Relaxed crystal structures

La6Rh3Pt (P21/m), relaxed in r2SCAN:
{"group": "P2_1/m", "cell": {"a": 12.04, "b": 4.171, "c": 12.327, "beta": 110.71}, "sites": [["La", "2e", 0.0529, 0.25, 0.3939], ["La", "2e", 0.2336, 0.25, 0.7656], ["La", "2e", 0.3995, 0.25, 0.5669], ["La", "2e", 0.4427, 0.25, 0.1038], ["La", "2e", 0.7421, 0.25, 0.7317], ["La", "2e", 0.9022, 0.25, 0.0545], ["Rh", "2e", 0.419, 0.25, 0.3394], ["Rh", "2e", 0.6683, 0.25, 0.0573], ["Rh", "2e", 0.9963, 0.25, 0.793], ["Pt", "2e", 0.8108, 0.25, 0.4351]]}

LaRh2Sn4 (Pnma), relaxed in r2SCAN:
{"group": "Pnma", "cell": {"a": 18.62, "b": 4.544, "c": 7.204}, "sites": [["La", "4c", 0.1413, 0.25, 0.0002], ["Rh", "4c", 0.2122, 0.25, 0.5149], ["Rh", "4c", 0.4663, 0.25, 0.7525], ["Sn", "4c", 0.0673, 0.25, 0.478], ["Sn", "4c", 0.3039, 0.25, 0.2199], ["Sn", "4c", 0.3183, 0.25, 0.804], ["Sn", "4c", 0.4691, 0.25, 0.3648]]}

La7Rh3 (P63mc), relaxed in r2SCAN:
{"group": "P6_3mc", "cell": {"a": 10.098, "c": 6.659}, "sites": [["La", "2b", "1/3", "2/3", 0], ["La", "6c", 0.1243, 0.8757, 0.245], ["La", "6c", 0.4628, 0.5372, 0.5427], ["Rh", "6c", 0.1871, 0.8129, 0.7744]]}
